Relaxed structures: C2/c Li3TaO4(001) on P42/ncm AuBr(001)

1 cell of Li3TaO4(001) on 2 of AuBr(001), with [1-10] along [110]; the film is strained by −0.8% and −1.1% in the plane and +1.1% along its normal. The learned potential PET-MAD placed the film on the substrate, for up to three pairs of terminations. DFT then relaxed up to 6 Å on each side of the interface, with the rest of the substrate held and the rest of the film rigid, and the same atoms of each slab alone.

The interface (12 Au, 12 Br, 30 Li, 40 O and 10 Ta atoms), relaxed in r2SCAN+rVV10:
104
Lattice="4.1836 4.1836 0 -4.1836 4.1836 0 0 0 51.84" pbc="T T F"
Br 0.002 2.089 6.612
Br 0.002 6.273 6.612
Au -1.042 3.131 8.607
Au -3.136 5.225 8.605
Au 1.048 5.225 8.605
Au -1.042 7.314 8.607
Br -2.089 4.176 10.591
Br 2.095 4.176 10.591
Br 0 2.092 12.894
Br 0 6.276 12.894
Au -1.046 1.046 14.88
Au -3.138 3.138 14.88
Au 1.046 3.138 14.88
Au -1.046 5.23 14.88
Br -2.092 4.184 16.866
Br 2.092 4.184 16.866
Br 0.039 2.107 19.13
Br 0.054 6.293 19.2
Au -0.948 3.2 21.116
Au -3.049 5.301 21.116
Au 1.152 5.288 21.182
Au -0.95 7.394 21.177
Br -1.896 4.352 23.092
Br 2.268 4.319 23.173
O -0.619 3.224 25.803
O -0.15 7.444 25.805
Li -0.454 5.495 25.945
Li -0.451 1.167 26.006
Li 1.382 3.083 26
O -2.495 5.323 26.136
Ta -2.481 3.448 26.194
O 1.681 5.453 26.223
O -2.509 3.203 28.082
O 1.624 3.311 28.096
Ta 1.527 5.17 28.135
Li -0.507 7.369 28.085
O -0.344 5.36 28.216
Li -2.368 5.537 28.172
O -0.556 1.169 28.279
Li -0.444 3.232 28.279
O 1.769 5.364 30.13
Ta -0.303 1.023 30.25
Li -2.526 3.24 30.184
O -2.614 5.348 30.198
Li -0.574 5.507 30.238
O -0.426 7.517 30.295
O -0.423 3.152 30.356
Li 1.715 3.189 30.363
O -0.464 1.28 32.219
Li 1.586 5.415 32.238
Ta -0.586 3.397 32.322
O -0.439 5.272 32.276
Li -0.286 7.27 32.331
O 1.538 3.243 32.434
O -2.459 3.28 32.377
Li -2.541 5.366 32.427
Li -0.434 1.177 34.304
O -0.328 3.254 34.297
Li -2.704 3.088 34.399
Ta 1.786 3.401 34.408
O -0.523 7.434 34.353
O 1.677 5.276 34.452
Li -0.387 5.415 34.49
O -2.526 5.458 34.513
Li -0.509 3.189 36.397
O 1.636 3.151 36.377
O -2.571 3.332 36.44
O -0.369 1.177 36.536
Ta -2.678 5.207 36.481
Li 1.805 5.518 36.489
O -0.561 5.35 36.592
Li -0.46 7.431 36.586
Li 1.647 3.237 38.462
O 1.568 5.324 38.512
O -2.427 5.365 38.454
Li -0.614 1.336 38.557
Li -2.482 3.194 38.65
O -0.454 3.334 38.615
Ta -0.306 5.207 38.566
O -0.427 7.328 38.671
Li -2.61 5.42 40.532
O -0.467 5.452 40.529
O -0.468 1.094 40.589
Li -0.317 3.096 40.649
Ta -0.586 7.586 40.639
O -2.667 3.241 40.75
O 1.724 3.252 40.691
Li 1.64 5.375 40.696
Li -0.446 5.354 42.537
O -0.341 7.44 42.603
Li 1.475 3.05 42.723
O -0.553 3.239 42.66
Li -0.388 1.239 42.76
Ta -2.426 3.428 42.763
O -2.51 5.292 42.791
O 1.597 5.403 42.815
O -2.568 3.173 44.667
Ta 1.558 5.123 44.709
O 1.566 3.251 44.76
Li -2.204 5.523 44.886
Li -0.456 3.046 45.017
Li -0.399 7.475 44.997
O -0.813 1.133 45.208
O -0.246 5.406 45.23

The strained slab of C2/c Li3TaO4(001) alone (30 Li, 40 O and 10 Ta atoms), relaxed in r2SCAN+rVV10:
80
Lattice="4.1836 4.1836 0 -4.1836 4.1836 0 0 0 33.6" pbc="T T F"
O -0.783 3.32 6.962
O -0.176 7.35 7.07
Li -0.329 5.307 7.178
Li -0.395 1.435 7.294
Li 2.041 3.115 7.374
O -2.579 5.36 7.526
Ta -2.556 3.489 7.557
O 1.737 5.434 7.614
O -2.517 3.21 9.456
O 1.718 3.319 9.501
Ta 1.578 5.177 9.513
O -0.302 5.325 9.624
Li -2.377 5.547 9.554
Li -0.457 7.319 9.647
O -0.515 1.225 9.697
Li -0.438 3.28 9.735
O 1.805 5.378 11.533
Li -2.506 3.246 11.596
O -2.584 5.365 11.607
Li -0.535 5.493 11.645
Ta -0.275 1.047 11.658
O -0.389 7.532 11.694
O -0.391 3.177 11.767
Li 1.753 3.208 11.767
O -0.432 1.299 13.629
Li 1.617 5.434 13.648
Ta -0.554 3.416 13.732
O -0.408 5.291 13.685
Li -0.254 7.289 13.74
O -2.428 3.299 13.787
O 1.569 3.262 13.844
Li -2.51 5.385 13.836
Li -0.403 1.196 15.713
O -0.296 3.273 15.706
Li -2.672 3.107 15.809
Ta 1.818 3.42 15.817
O -0.491 7.453 15.762
O 1.709 5.295 15.862
Li -0.355 5.434 15.899
O -2.494 5.477 15.922
Li -0.478 3.208 17.807
O 1.668 3.17 17.786
O -2.54 3.351 17.849
O -0.337 1.196 17.946
Ta -2.647 5.226 17.891
Li 1.836 5.537 17.898
O -0.53 5.369 18.002
Li -0.428 7.45 17.995
Li 1.679 3.256 19.872
O 1.599 5.343 19.921
O -2.395 5.384 19.863
Li -0.582 1.355 19.966
O -0.422 3.353 20.025
Ta -0.274 5.227 19.976
Li -2.45 3.213 20.059
O -0.396 7.347 20.08
Li -2.578 5.439 21.941
O -0.435 5.471 21.938
O -0.437 1.113 21.999
Ta -0.554 7.605 22.049
Li -0.285 3.115 22.058
O 1.756 3.271 22.1
Li 1.672 5.394 22.105
O -2.636 3.26 22.159
Li -0.414 5.373 23.947
O -0.309 7.46 24.012
Li 1.507 3.07 24.133
O -0.521 3.258 24.07
Li -0.356 1.258 24.169
Ta -2.394 3.447 24.172
O -2.478 5.311 24.201
O 1.629 5.422 24.225
O -2.536 3.193 26.076
Ta 1.589 5.142 26.119
O 1.598 3.271 26.169
Li -2.172 5.542 26.296
Li -0.424 3.066 26.426
Li -0.367 7.494 26.407
O -0.781 1.152 26.617
O -0.214 5.426 26.64

The interface (12 Au, 12 Br, 30 Li, 40 O and 10 Ta atoms), relaxed in r2SCAN+rVV10:
104
Lattice="4.1836 4.1836 0 -4.1836 4.1836 0 0 0 51.84" pbc="T T F"
Br 0.002 2.089 6.604
Br 0.002 6.273 6.604
Au -1.042 3.131 8.599
Au -3.136 5.225 8.596
Au 1.048 5.225 8.596
Au -1.042 7.314 8.599
Br -2.089 4.176 10.583
Br 2.095 4.176 10.583
Br 0 2.092 12.885
Br 0 6.276 12.885
Au -1.046 1.046 14.871
Au -3.138 3.138 14.871
Au 1.046 3.138 14.871
Au -1.046 5.23 14.871
Br -2.092 4.184 16.858
Br 2.092 4.184 16.858
Br -0.035 2.114 19.114
Br -0.037 6.284 19.183
Au 0.969 1.037 21.101
Au -1.112 3.125 21.1
Au 3.061 3.122 21.16
Au 0.984 5.207 21.166
Br -2.249 4.093 23.077
Br 1.975 4.117 23.156
O -1.108 2.95 25.778
O -1.187 6.661 25.798
Li 0.928 2.769 25.925
Li 3.173 5.132 25.982
Li 0.758 6.958 25.99
O -3.235 4.815 26.115
Ta -1.36 4.802 26.176
O 0.822 4.88 26.205
Ta 1.107 4.736 28.118
O -1.116 4.823 28.065
O 2.963 4.865 28.077
Li -1.146 6.954 28.052
Li 0.739 0.836 28.151
O 0.947 2.858 28.197
Li -1.084 2.715 28.285
O 0.917 6.831 28.261
O 0.895 4.967 30.112
Li 1.061 2.61 30.224
O -3.288 4.768 30.182
Li -1.241 4.913 30.171
Ta 0.763 7.076 30.232
O -1.292 2.75 30.342
Li 2.993 4.861 30.348
O -1.108 6.954 30.283
Li 0.917 4.86 32.212
O 1.023 6.936 32.205
O 0.829 2.749 32.261
Ta -1.046 2.9 32.316
Li -1.352 6.771 32.308
O -1.155 4.775 32.361
Li -3.219 4.913 32.398
O 3.009 4.957 32.421
O -1.196 2.65 34.285
Li 0.842 6.872 34.305
O -1.22 7.014 34.348
Ta 2.857 4.706 34.389
O 0.983 4.859 34.445
Li -1.028 5.016 34.397
Li 0.891 2.747 34.494
O -3.394 4.849 34.501
Li -1.185 2.736 36.37
O -1.264 4.823 36.42
O 3.108 4.864 36.362
Ta -3.138 4.706 36.475
Li 0.737 5.019 36.465
O 0.897 7.017 36.524
O 0.924 2.643 36.579
Li -1.13 6.876 36.558
O -3.299 4.962 38.445
Ta 0.762 2.896 38.548
O 0.909 4.771 38.501
Li 2.934 4.914 38.464
O -1.111 2.779 38.602
Li 1.062 6.769 38.556
Li -1.194 4.865 38.652
O -1.298 6.925 38.66
O 1.011 2.747 40.515
Li -3.266 4.86 40.521
Li -1.354 2.615 40.638
O 0.834 6.953 40.574
Ta -1.041 7.074 40.628
O 3.009 4.767 40.679
Li 0.964 4.917 40.684
O -1.172 4.974 40.743
Li 0.773 2.712 42.506
O -1.182 6.838 42.594
O -1.236 2.867 42.66
Li 3.183 5.006 42.722
Ta -1.38 4.748 42.758
O 0.834 4.806 42.81
O -3.24 4.888 42.78
Li 0.892 6.943 42.763
Ta 1.121 4.778 44.705
O -1.121 4.899 44.659
O 2.991 4.781 44.754
Li 0.732 1.042 44.881
Li -1.246 2.832 45.042
Li -0.956 6.947 44.964
O 0.941 6.597 45.194
O 0.798 2.993 45.25

The strained slab of C2/c Li3TaO4(001) alone (30 Li, 40 O and 10 Ta atoms), relaxed in r2SCAN+rVV10:
80
Lattice="4.1836 4.1836 0 -4.1836 4.1836 0 0 0 33.6" pbc="T T F"
O -1.091 3.003 6.971
O -1.253 6.586 6.987
Li 0.946 2.852 7.139
Li 0.643 6.954 7.233
Li -1.037 1.05 7.337
O -3.29 4.768 7.476
Ta -1.42 4.784 7.515
O 0.815 4.909 7.569
O -1.143 4.821 9.414
Li 0.707 0.817 9.506
Ta 1.075 4.752 9.468
O 2.934 4.889 9.451
Li -1.206 6.934 9.525
O 0.929 2.871 9.572
O 0.878 6.843 9.643
Li -1.082 2.723 9.733
O 0.867 4.977 11.485
Li 1.035 2.62 11.601
O -3.313 4.771 11.56
Li -1.263 4.914 11.55
Ta 0.736 7.078 11.609
O -1.315 2.758 11.719
Li 2.958 4.863 11.718
O -1.139 6.958 11.655
O 0.803 2.754 13.638
Li 0.891 4.865 13.589
O 0.998 6.941 13.582
Ta -1.072 2.905 13.693
O -1.181 4.78 13.737
Li -1.378 6.776 13.684
Li -3.245 4.918 13.775
O 2.984 4.962 13.798
O -1.221 2.655 15.662
Li 0.817 6.877 15.682
O -1.245 7.019 15.725
Ta 2.831 4.711 15.766
O 0.957 4.864 15.821
Li -1.053 5.021 15.774
Li 0.866 2.752 15.871
O -3.419 4.854 15.877
Li -1.21 2.741 17.747
O 3.083 4.869 17.739
O -1.29 4.828 17.797
Li 0.712 5.024 17.842
Ta -3.163 4.711 17.852
Li -1.156 6.881 17.935
O 0.872 7.022 17.901
O 0.899 2.648 17.956
Li 2.908 4.919 19.84
O -3.325 4.967 19.822
Ta 0.737 2.901 19.925
O 0.883 4.776 19.878
Li 1.037 6.774 19.933
O -1.137 2.784 19.979
Li -1.219 4.87 20.029
O -1.323 6.93 20.037
O 0.986 2.752 21.892
Li -3.291 4.865 21.898
Li -1.38 2.62 22.015
O 0.808 6.958 21.951
Ta -1.066 7.079 22.005
O 2.983 4.772 22.056
Li 0.939 4.922 22.061
O -1.198 4.979 22.12
Li 0.748 2.717 23.882
O -1.261 2.872 24.037
O -1.207 6.843 23.971
Ta -1.405 4.753 24.134
Li 3.158 5.011 24.099
Li 0.867 6.948 24.14
O 0.809 4.811 24.187
O -3.265 4.893 24.157
O -1.146 4.904 26.036
Ta 1.095 4.783 26.082
O 2.966 4.786 26.131
Li 0.707 1.047 26.258
Li -0.982 6.952 26.34
Li -1.271 2.837 26.419
O 0.773 2.998 26.627
O 0.916 6.602 26.571
